Relaxed structures from a DFT study of Al on Ta's site at the top of the slip by 1/2[1-11] on (110) in Ta (Im-3m)

They can include metastable forms and reference structures, such as a clean host or a free molecule. Learned potentials proposed many of the starting structures, and made any amorphous part.

A guest at one site (AlTa107), relaxed in r2SCAN with the slip held:
108
Lattice="7.6326 -5.3971 0 1.9081 10.7941 0 -1.4311 0 21.1746" pbc="T T T"
Ta 5.724 -4.044 1.093
Ta 1.908 -1.352 1.093
Ta 4.771 -1.351 1.101
Ta 7.63 -1.349 1.099
Ta 3.818 1.345 1.093
Ta 6.68 1.349 1.094
Ta 0.955 1.351 1.083
Ta 2.862 4.049 1.094
Ta 5.722 4.049 1.091
Ta 8.585 4.049 1.082
Ta 1.911 6.748 1.099
Ta 4.77 6.746 1.102
Ta 3.818 -2.7 3.431
Ta 0.001 0 3.408
Ta 2.859 0 3.44
Ta 5.724 -0.006 3.45
Ta 1.919 2.717 3.413
Ta 4.77 2.699 3.433
Ta 7.619 2.681 3.412
Ta 0.953 5.398 3.446
Ta 6.684 5.396 3.436
Ta 2.859 8.101 3.449
Ta 6.685 -2.702 3.451
Ta 3.814 5.402 3.45
Ta 0.986 1.374 5.692
Ta 8.557 4.025 5.689
Ta 5.742 -4.05 5.759
Ta 4.769 -1.357 5.775
Ta 7.632 -1.35 5.779
Ta 1.892 -1.347 5.759
Ta 3.826 1.35 5.757
Ta 6.68 1.349 5.769
Ta 2.858 4.048 5.767
Ta 5.715 4.048 5.754
Ta 1.908 6.746 5.777
Ta 4.771 6.752 5.776
Al 0.004 -0.008 7.948
Ta 3.816 -2.701 8.125
Ta 6.696 -2.735 8.128
Ta 2.871 -0.024 8.078
Ta 5.723 -0.016 8.132
Ta 1.906 2.666 8.106
Ta 4.77 2.701 8.096
Ta 7.635 2.737 8.103
Ta 0.95 5.401 8.134
Ta 3.813 5.417 8.128
Ta 6.672 5.42 8.072
Ta 2.846 8.126 8.124
Ta 1.399 0.04 10.501
Ta 8.133 5.365 10.501
Ta 5.259 -2.713 10.587
Ta 4.259 -0.003 10.587
Ta 7.137 -0.002 10.605
Ta 3.342 2.71 10.59
Ta 6.203 2.681 10.587
Ta 0.488 2.76 10.608
Ta 2.406 5.39 10.603
Ta 5.282 5.401 10.581
Ta 1.422 8.03 10.602
Ta 4.281 8.12 10.585
Ta 3.338 -1.354 12.934
Ta 6.197 -1.355 12.941
Ta -0.488 1.338 12.901
Ta 2.377 1.342 12.917
Ta 5.238 1.35 12.93
Ta 1.432 4.049 12.94
Ta 4.302 4.051 12.927
Ta 7.163 4.054 12.912
Ta 0.475 6.747 12.939
Ta 6.205 6.749 12.931
Ta 3.342 6.755 12.939
Ta 2.398 9.452 12.901
Ta 5.25 -2.705 15.249
Ta 1.429 -0.001 15.241
Ta 4.293 -0.003 15.246
Ta 0.48 2.689 15.241
Ta 3.343 2.697 15.247
Ta 6.199 2.702 15.244
Ta 5.248 5.401 15.243
Ta 8.113 5.399 15.236
Ta 1.429 8.103 15.241
Ta 4.288 8.102 15.249
Ta 7.155 -0.004 15.255
Ta 2.384 5.4 15.253
Ta 6.203 -1.351 17.595
Ta 3.342 -1.349 17.591
Ta -0.472 1.349 17.585
Ta 5.25 1.35 17.593
Ta 2.391 1.351 17.588
Ta 1.429 4.047 17.592
Ta 4.29 4.049 17.591
Ta 7.151 4.047 17.584
Ta 0.475 6.746 17.593
Ta 3.337 6.749 17.594
Ta 6.202 6.745 17.588
Ta 2.384 9.443 17.585
Ta 5.249 -2.7 19.93
Ta 1.431 0.001 19.923
Ta 4.293 -0.003 19.936
Ta 7.156 0 19.93
Ta 0.479 2.698 19.926
Ta 3.34 2.698 19.928
Ta 6.201 2.699 19.924
Ta 2.385 5.4 19.935
Ta 5.247 5.397 19.926
Ta 8.108 5.397 19.92
Ta 1.431 8.097 19.927
Ta 4.293 8.096 19.935

A guest at one site (AlTa107), relaxed in r2SCAN with the slip held:
108
Lattice="7.6326 -5.3971 0 1.9081 10.7941 0 -1.4311 0 21.1746" pbc="T T T"
Ta 5.731 -4.048 1.105
Ta 4.768 -1.35 1.068
Ta 7.635 -1.352 1.103
Ta 1.905 -1.346 1.105
Ta 0.954 1.349 1.095
Ta 3.809 1.349 1.102
Ta 6.679 1.349 1.096
Ta 5.725 4.05 1.097
Ta 8.582 4.039 1.083
Ta 2.869 4.056 1.084
Ta 1.908 6.745 1.095
Ta 4.771 6.747 1.099
Ta 3.819 -2.698 3.442
Ta 6.688 -2.703 3.437
Ta -0.005 -0.014 3.405
Ta 2.856 0.004 3.436
Ta 5.72 -0.001 3.44
Ta 1.917 2.712 3.403
Ta 4.773 2.697 3.434
Ta 7.638 2.708 3.441
Ta 0.946 5.399 3.435
Ta 3.809 5.388 3.441
Ta 6.676 5.401 3.436
Ta 2.867 8.092 3.436
Ta 1.921 -1.358 5.75
Ta 3.833 1.344 5.748
Al 0.953 1.355 5.748
Ta 1.91 6.746 5.75
Ta 5.708 -4.044 5.751
Ta 4.77 -1.35 5.751
Ta 7.618 -1.339 5.751
Ta 6.679 1.347 5.751
Ta 2.851 4.029 5.759
Ta 5.725 4.047 5.75
Ta 8.598 4.064 5.759
Ta 4.772 6.747 5.753
Ta 3.821 -2.685 8.085
Ta 6.689 -2.706 8.096
Ta -0.009 -0.034 8.107
Ta 2.851 0.006 8.094
Ta 5.726 -0.013 8.083
Ta 1.915 2.732 8.11
Ta 4.77 2.686 8.096
Ta 7.64 2.715 8.088
Ta 0.946 5.407 8.095
Ta 3.81 5.381 8.09
Ta 6.672 5.406 8.097
Ta 2.873 8.09 8.094
Ta 5.249 -2.699 10.581
Ta 1.424 -0.007 10.572
Ta 4.294 0.003 10.575
Ta 7.152 0.002 10.578
Ta 0.482 2.703 10.575
Ta 3.345 2.699 10.594
Ta 6.206 2.702 10.572
Ta 2.383 5.39 10.578
Ta 5.243 5.394 10.576
Ta 8.099 5.398 10.592
Ta 1.436 8.099 10.576
Ta 4.298 8.095 10.578
Ta 3.34 -1.349 12.927
Ta 6.202 -1.347 12.928
Ta 2.381 1.343 12.933
Ta -0.475 1.355 12.931
Ta 5.243 1.351 12.922
Ta 1.433 4.044 12.928
Ta 7.156 4.044 12.93
Ta 4.292 4.051 12.933
Ta 0.478 6.745 12.923
Ta 3.339 6.747 12.925
Ta 6.207 6.746 12.924
Ta 2.383 9.447 12.929
Ta 5.247 -2.697 15.244
Ta 1.429 -0.002 15.247
Ta 4.293 0 15.245
Ta 7.158 0.002 15.245
Ta 3.342 2.7 15.249
Ta 5.246 5.397 15.249
Ta 8.108 5.397 15.248
Ta 1.43 8.093 15.248
Ta 4.293 8.096 15.245
Ta 0.478 2.699 15.25
Ta 6.202 2.697 15.251
Ta 2.386 5.396 15.25
Ta 6.206 -1.35 17.59
Ta 3.338 -1.349 17.592
Ta -0.481 1.348 17.594
Ta 5.25 1.348 17.594
Ta 2.383 1.35 17.59
Ta 1.436 4.048 17.591
Ta 4.294 4.049 17.59
Ta 7.154 4.046 17.589
Ta 0.479 6.745 17.587
Ta 3.339 6.749 17.592
Ta 6.201 6.747 17.589
Ta 2.38 9.445 17.593
Ta 5.246 -2.697 19.933
Ta 1.433 -0.002 19.933
Ta 4.294 0.001 19.928
Ta 7.152 -0.004 19.932
Ta 0.479 2.695 19.928
Ta 3.342 2.695 19.932
Ta 6.203 2.699 19.93
Ta 2.385 5.395 19.931
Ta 5.247 5.402 19.932
Ta 8.108 5.399 19.927
Ta 1.432 8.099 19.934
Ta 4.29 8.097 19.929

A guest at one site (AlTa107), relaxed in r2SCAN with the slip held:
108
Lattice="7.6326 -5.3971 0 1.9081 10.7941 0 -1.4311 0 21.1746" pbc="T T T"
Ta 5.734 -4.051 1.097
Ta 4.765 -1.352 1.098
Ta 1.901 -1.347 1.097
Ta 7.626 -1.346 1.095
Ta 3.817 1.345 1.095
Ta 0.963 1.362 1.075
Ta 6.682 1.355 1.094
Ta 2.858 4.042 1.094
Ta 8.579 4.036 1.073
Ta 5.724 4.053 1.096
Ta 1.914 6.742 1.094
Ta 4.774 6.749 1.1
Ta 3.816 -2.698 3.427
Ta 6.672 -2.681 3.43
Al 0 -0.004 3.419
Ta 2.873 0.001 3.43
Ta 5.72 0.002 3.431
Ta 1.906 2.696 3.432
Ta 4.771 2.698 3.433
Ta 7.635 2.703 3.433
Ta 0.954 5.397 3.433
Ta 3.82 5.396 3.429
Ta 6.667 5.398 3.431
Ta 2.869 8.078 3.429
Ta 5.728 -4.05 5.741
Ta 4.773 -1.352 5.736
Ta 7.631 -1.351 5.747
Ta 1.902 -1.347 5.744
Ta 3.82 1.343 5.749
Ta 6.686 1.356 5.748
Ta 2.857 4.041 5.747
Ta 5.722 4.052 5.749
Ta 1.911 6.749 5.748
Ta 4.77 6.749 5.736
Ta 0.96 1.351 5.762
Ta 8.576 4.047 5.765
Ta 3.818 -2.7 8.11
Ta 6.685 -2.702 8.089
Ta 0.001 0.002 8.095
Ta 2.86 -0.009 8.086
Ta 5.726 -0.002 8.09
Ta 1.914 2.695 8.105
Ta 4.769 2.697 8.095
Ta 7.624 2.703 8.106
Ta 0.954 5.398 8.092
Ta 3.814 5.399 8.089
Ta 6.682 5.404 8.083
Ta 2.856 8.101 8.091
Ta 5.25 -2.699 10.579
Ta 1.429 -0.002 10.581
Ta 4.292 0.001 10.575
Ta 7.155 -0.001 10.579
Ta 0.476 2.695 10.579
Ta 3.34 2.702 10.582
Ta 6.2 2.696 10.582
Ta 2.385 5.4 10.579
Ta 5.248 5.397 10.573
Ta 8.111 5.397 10.577
Ta 1.433 8.097 10.581
Ta 4.292 8.096 10.58
Ta 3.342 -1.348 12.929
Ta 6.202 -1.349 12.931
Ta -0.477 1.349 12.929
Ta 5.25 1.349 12.931
Ta 2.387 1.35 12.93
Ta 1.431 4.047 12.931
Ta 4.291 4.049 12.93
Ta 7.154 4.049 12.93
Ta 0.476 6.745 12.932
Ta 3.339 6.746 12.929
Ta 6.199 6.746 12.928
Ta 2.386 9.445 12.928
Ta 5.25 -2.699 15.25
Ta 1.43 0.001 15.247
Ta 4.295 -0.001 15.25
Ta 7.157 0 15.247
Ta 0.48 2.699 15.248
Ta 3.339 2.698 15.247
Ta 6.2 2.698 15.248
Ta 5.246 5.397 15.247
Ta 1.429 8.096 15.25
Ta 4.294 8.096 15.25
Ta 2.385 5.397 15.251
Ta 8.106 5.397 15.25
Ta 6.201 -1.352 17.597
Ta 3.342 -1.35 17.591
Ta -0.477 1.347 17.592
Ta 2.385 1.345 17.596
Ta 5.248 1.35 17.594
Ta 1.431 4.047 17.594
Ta 7.154 4.05 17.591
Ta 4.292 4.051 17.595
Ta 0.479 6.749 17.596
Ta 3.338 6.748 17.591
Ta 6.201 6.748 17.595
Ta 2.386 9.444 17.596
Ta 5.251 -2.703 19.941
Ta 1.424 -0.001 19.94
Ta 4.292 0 19.935
Ta 7.154 0.001 19.935
Ta 0.482 2.705 19.924
Ta 3.338 2.699 19.934
Ta 6.196 2.693 19.923
Ta 2.386 5.398 19.937
Ta 5.256 5.397 19.941
Ta 8.11 5.397 19.934
Ta 1.428 8.101 19.941
Ta 4.294 8.093 19.909

A guest at one site (AlTa107), relaxed in r2SCAN with the slip held:
108
Lattice="7.6326 -5.3971 0 1.9081 10.7941 0 -1.4311 0 21.1746" pbc="T T T"
Ta 5.708 -4.043 1.09
Ta 1.919 -1.369 1.087
Ta 4.77 -1.349 1.092
Ta 7.622 -1.331 1.09
Ta 3.832 1.347 1.087
Al 0.953 1.35 1.095
Ta 6.678 1.353 1.09
Ta 2.856 4.042 1.09
Ta 5.725 4.048 1.089
Ta 8.594 4.054 1.089
Ta 1.908 6.745 1.088
Ta 4.771 6.742 1.09
Ta 3.819 -2.696 3.422
Ta 6.683 -2.702 3.426
Ta -0.009 -0.015 3.449
Ta 2.855 0.003 3.424
Ta 5.722 -0.001 3.421
Ta 4.772 2.695 3.426
Ta 7.639 2.706 3.426
Ta 0.948 5.4 3.426
Ta 3.812 5.392 3.425
Ta 6.678 5.401 3.428
Ta 2.869 8.093 3.425
Ta 1.917 2.71 3.451
Ta 5.73 -4.049 5.739
Ta 7.634 -1.356 5.738
Ta 1.907 -1.344 5.739
Ta 0.954 1.349 5.743
Ta 6.678 1.349 5.741
Ta 3.811 1.353 5.737
Ta 5.725 4.048 5.745
Ta 1.907 6.745 5.742
Ta 4.772 6.746 5.742
Ta 4.769 -1.348 5.765
Ta 8.584 4.04 5.758
Ta 2.866 4.055 5.758
Ta 3.815 -2.698 8.098
Ta 6.68 -2.7 8.095
Ta 0.004 -0.001 8.097
Ta 2.864 0.002 8.092
Ta 5.722 -0.003 8.098
Ta 1.908 2.701 8.099
Ta 4.77 2.698 8.093
Ta 7.632 2.701 8.096
Ta 0.948 5.396 8.093
Ta 3.815 5.396 8.096
Ta 6.681 5.398 8.093
Ta 2.864 8.095 8.092
Ta 5.247 -2.698 10.58
Ta 1.432 0.001 10.58
Ta 4.293 -0.001 10.582
Ta 7.157 0 10.58
Ta 0.476 2.698 10.582
Ta 3.344 2.698 10.582
Ta 6.202 2.7 10.582
Ta 2.385 5.395 10.582
Ta 5.247 5.398 10.58
Ta 8.109 5.399 10.582
Ta 1.429 8.094 10.583
Ta 4.291 8.096 10.578
Ta 3.339 -1.35 12.931
Ta 6.205 -1.35 12.932
Ta 2.385 1.349 12.931
Ta 5.25 1.348 12.933
Ta -0.478 1.35 12.934
Ta 1.436 4.048 12.93
Ta 4.294 4.048 12.928
Ta 7.153 4.046 12.928
Ta 0.478 6.745 12.928
Ta 3.337 6.749 12.931
Ta 6.2 6.747 12.93
Ta 2.381 9.447 12.931
Ta 4.295 0 15.248
Ta 0.478 2.696 15.25
Ta 8.108 5.399 15.249
Ta 4.291 8.095 15.248
Ta 5.245 -2.697 15.254
Ta 1.431 -0.002 15.253
Ta 7.154 -0.002 15.254
Ta 3.341 2.697 15.253
Ta 6.203 2.698 15.252
Ta 2.385 5.397 15.253
Ta 5.247 5.4 15.252
Ta 1.433 8.098 15.253
Ta 6.203 -1.353 17.605
Ta 3.339 -1.35 17.571
Ta -0.476 1.349 17.597
Ta 2.379 1.349 17.604
Ta 5.245 1.35 17.599
Ta 4.293 4.048 17.597
Ta 7.152 4.043 17.585
Ta 1.435 4.052 17.585
Ta 0.476 6.746 17.597
Ta 3.341 6.747 17.599
Ta 6.208 6.745 17.603
Ta 2.384 9.45 17.603
Ta 5.252 -2.701 19.935
Ta 1.43 0 19.934
Ta 4.29 -0.002 19.939
Ta 7.148 0.003 19.932
Ta 0.483 2.708 19.912
Ta 3.34 2.694 19.931
Ta 6.206 2.708 19.932
Ta 2.378 5.389 19.932
Ta 5.246 5.402 19.933
Ta 8.104 5.388 19.91
Ta 1.437 8.094 19.93
Ta 4.297 8.096 19.94

A guest at one site (AlTa107), relaxed in r2SCAN with the slip held:
108
Lattice="7.6326 -5.3971 0 1.9081 10.7941 0 -1.4311 0 21.1746" pbc="T T T"
Ta 5.73 -4.045 1.082
Ta 1.899 -1.358 1.106
Ta 7.63 -1.351 1.079
Ta 4.766 -1.348 1.083
Ta 6.68 1.342 1.086
Ta 0.957 1.35 1.082
Ta 3.824 1.358 1.108
Ta 5.719 4.037 1.084
Ta 2.857 4.05 1.086
Ta 8.584 4.052 1.087
Ta 4.777 6.745 1.086
Ta 1.915 6.756 1.083
Ta 3.815 -2.694 3.419
Ta 0.005 0.001 3.419
Ta 2.862 -0.001 3.427
Ta 5.718 -0.002 3.419
Ta 1.911 2.694 3.42
Ta 4.774 2.705 3.437
Ta 7.632 2.697 3.429
Ta 0.953 5.399 3.423
Ta 3.817 5.398 3.425
Ta 6.679 5.396 3.424
Ta 2.859 8.09 3.435
Ta 6.68 -2.698 3.453
Ta 4.772 -1.352 5.744
Ta 1.908 -1.345 5.748
Ta 7.635 -1.349 5.749
Ta 6.679 1.344 5.747
Ta 0.952 1.352 5.744
Ta 2.861 4.045 5.745
Ta 5.723 4.046 5.748
Ta 8.585 4.051 5.747
Ta 1.909 6.75 5.747
Ta 4.773 6.751 5.745
Ta 5.722 -4.051 5.75
Ta 3.816 1.347 5.751
Ta 3.815 -2.698 8.098
Ta 6.679 -2.699 8.096
Ta 0.001 0.002 8.097
Ta 2.865 0.002 8.098
Ta 5.726 0 8.097
Ta 1.909 2.699 8.098
Ta 4.769 2.696 8.1
Ta 7.632 2.697 8.099
Ta 0.956 5.396 8.095
Ta 3.815 5.397 8.1
Ta 6.676 5.395 8.097
Ta 2.86 8.098 8.098
Ta 5.247 -2.698 10.584
Ta 1.428 -0.002 10.582
Ta 4.293 -0.002 10.583
Ta 7.158 0.002 10.583
Ta 0.479 2.698 10.583
Ta 3.341 2.696 10.582
Ta 6.202 2.701 10.581
Ta 2.387 5.397 10.58
Ta 5.245 5.398 10.585
Ta 8.108 5.398 10.583
Ta 1.432 8.098 10.581
Ta 4.292 8.095 10.582
Ta 3.341 -1.352 12.937
Ta 6.204 -1.346 12.93
Ta 2.385 1.345 12.932
Ta 5.249 1.346 12.934
Ta -0.479 1.352 12.936
Ta 1.428 4.043 12.935
Ta 4.293 4.044 12.933
Ta 7.155 4.053 12.934
Ta 0.478 6.748 12.932
Ta 3.341 6.749 12.935
Ta 6.199 6.746 12.931
Ta 2.386 9.447 12.93
Ta 5.246 -2.699 15.227
Ta 3.343 2.705 15.246
Ta 1.428 8.09 15.243
Ta 1.431 0.001 15.254
Ta 4.288 -0.001 15.261
Ta 7.155 0.001 15.256
Ta 0.479 2.694 15.261
Ta 6.202 2.7 15.251
Ta 2.385 5.396 15.255
Ta 5.248 5.395 15.257
Ta 8.116 5.399 15.261
Ta 4.291 8.1 15.261
Ta 3.336 -1.35 17.598
Ta 6.196 -1.352 17.598
Ta -0.472 1.348 17.597
Ta 5.25 1.345 17.593
Ta 2.395 1.358 17.574
Ta 1.424 4.049 17.595
Ta 4.287 4.038 17.597
Ta 7.155 4.055 17.594
Ta 3.345 6.744 17.594
Ta 6.204 6.748 17.601
Ta 0.483 6.757 17.596
Ta 2.378 9.436 17.572
Ta 5.247 -2.699 19.927
Al 1.431 0 19.927
Ta 4.311 -0.005 19.926
Ta 7.155 0.003 19.925
Ta 0.466 2.719 19.928
Ta 3.331 2.688 19.927
Ta 6.201 2.699 19.927
Ta 2.385 5.397 19.927
Ta 5.248 5.394 19.93
Ta 8.092 5.402 19.929
Ta 1.439 8.106 19.928
Ta 4.304 8.075 19.927
